Relaxed crystal structures

Sr19In8N7 (Fm-3m), relaxed in r2SCAN+rVV10:
{"group": "Fm-3m", "cell": {"a": 15.56}, "sites": [["Sr", "4a", 0, 0, 0], ["Sr", "24e", 0.3335, 0, 0], ["Sr", "48h", 0, 0.165, 0.165], ["In", "32f", 0.3213, 0.3213, 0.3213], ["N", "4b", 0.5, 0.5, 0.5], ["N", "24e", 0.174, 0, 0]]}

MgPdIn3 (C2/m), relaxed in r2SCAN+rVV10:
{"group": "C2/m", "cell": {"a": 8.799, "b": 8.874, "c": 5.82, "beta": 101.52}, "sites": [["Pd", "4g", 0, 0.2478, 0], ["Mg", "4i", 0.0913, 0, 0.2665], ["In", "4i", 0.4584, 0, 0.2483], ["In", "8j", 0.7853, 0.1843, 0.2714]]}

Zr3InN (Cmcm), relaxed in r2SCAN+rVV10:
{"group": "Cmcm", "cell": {"a": 3.379, "b": 11.861, "c": 9.165}, "sites": [["Zr", "4c", 0, 0.0367, 0.25], ["Zr", "8f", 0, 0.3784, 0.0374], ["In", "4c", 0, 0.7476, 0.25], ["N", "4a", 0, 0, 0]]}

Zr3InN (Pm-3m), relaxed in r2SCAN+rVV10:
{"group": "Pm-3m", "cell": {"a": 4.496}, "sites": [["In", "1a", 0, 0, 0], ["N", "1b", 0.5, 0.5, 0.5], ["Zr", "3c", 0, 0.5, 0.5]]}

Zr2TcIn (P4/mmm), relaxed in r2SCAN+rVV10:
{"group": "P4/mmm", "cell": {"a": 3.353, "c": 7.019}, "sites": [["Zr", "2g", 0, 0, 0.2203], ["Tc", "1c", 0.5, 0.5, 0], ["In", "1d", 0.5, 0.5, 0.5]]}

Zr2TcIn (Fm-3m), relaxed in r2SCAN+rVV10:
{"group": "Fm-3m", "cell": {"a": 6.798}, "sites": [["In", "4a", 0, 0, 0], ["Tc", "4b", 0.5, 0.5, 0.5], ["Zr", "8c", 0.25, 0.25, 0.25]]}

Pt4Cd3In (I4/mmm), relaxed in r2SCAN+rVV10:
{"group": "I4/mmm", "cell": {"a": 4.203, "c": 15.284}, "sites": [["Pt", "8g", 0, 0.5, 0.1234], ["Cd", "2a", 0, 0, 0], ["Cd", "4e", 0, 0, 0.2492], ["In", "2b", 0, 0, 0.5]]}

Na2AgIn3 (Pmm2), relaxed in r2SCAN+rVV10:
{"group": "Pmm2", "cell": {"a": 3.318, "b": 4.951, "c": 8.644}, "sites": [["Na", "1a", 0, 0, 0], ["Na", "1b", 0, 0.5, 0.4792], ["Ag", "1c", 0.5, 0, 0.3184], ["In", "1c", 0.5, 0, 0.6435], ["In", "1d", 0.5, 0.5, 0.1638], ["In", "1d", 0.5, 0.5, 0.8238]]}

Na2AgIn3 (Cm), relaxed in r2SCAN+rVV10:
{"group": "Im", "cell": {"a": 7.499, "b": 4.842, "c": 8.34, "beta": 88.22}, "sites": [["Na", "2a", 0.25, 0, 0.54], ["Na", "2a", 0.7488, 0, 0.4328], ["Ag", "2a", 0.0549, 0, 0.1522], ["In", "2a", 0.4357, 0, 0.1513], ["In", "2a", 0.5537, 0, 0.8142], ["In", "2a", 0.9525, 0, 0.8384]]}

Na2AgIn3 (Fmm2), no spin, relaxed in r2SCAN+rVV10:
{"group": "Fmm2", "cell": {"a": 6.67, "b": 9.891, "c": 17.27}, "sites": [["Na", "4a", 0, 0, -0.0066], ["Na", "4a", 0, 0, 0.5], ["Na", "8c", 0, 0.2591, 0.2363], ["Ag", "8d", 0.225, 0, 0.1559], ["In", "8d", 0.2432, 0, 0.3186], ["In", "8b", 0.25, 0.25, 0.0788], ["In", "8b", 0.25, 0.25, 0.4087]]}
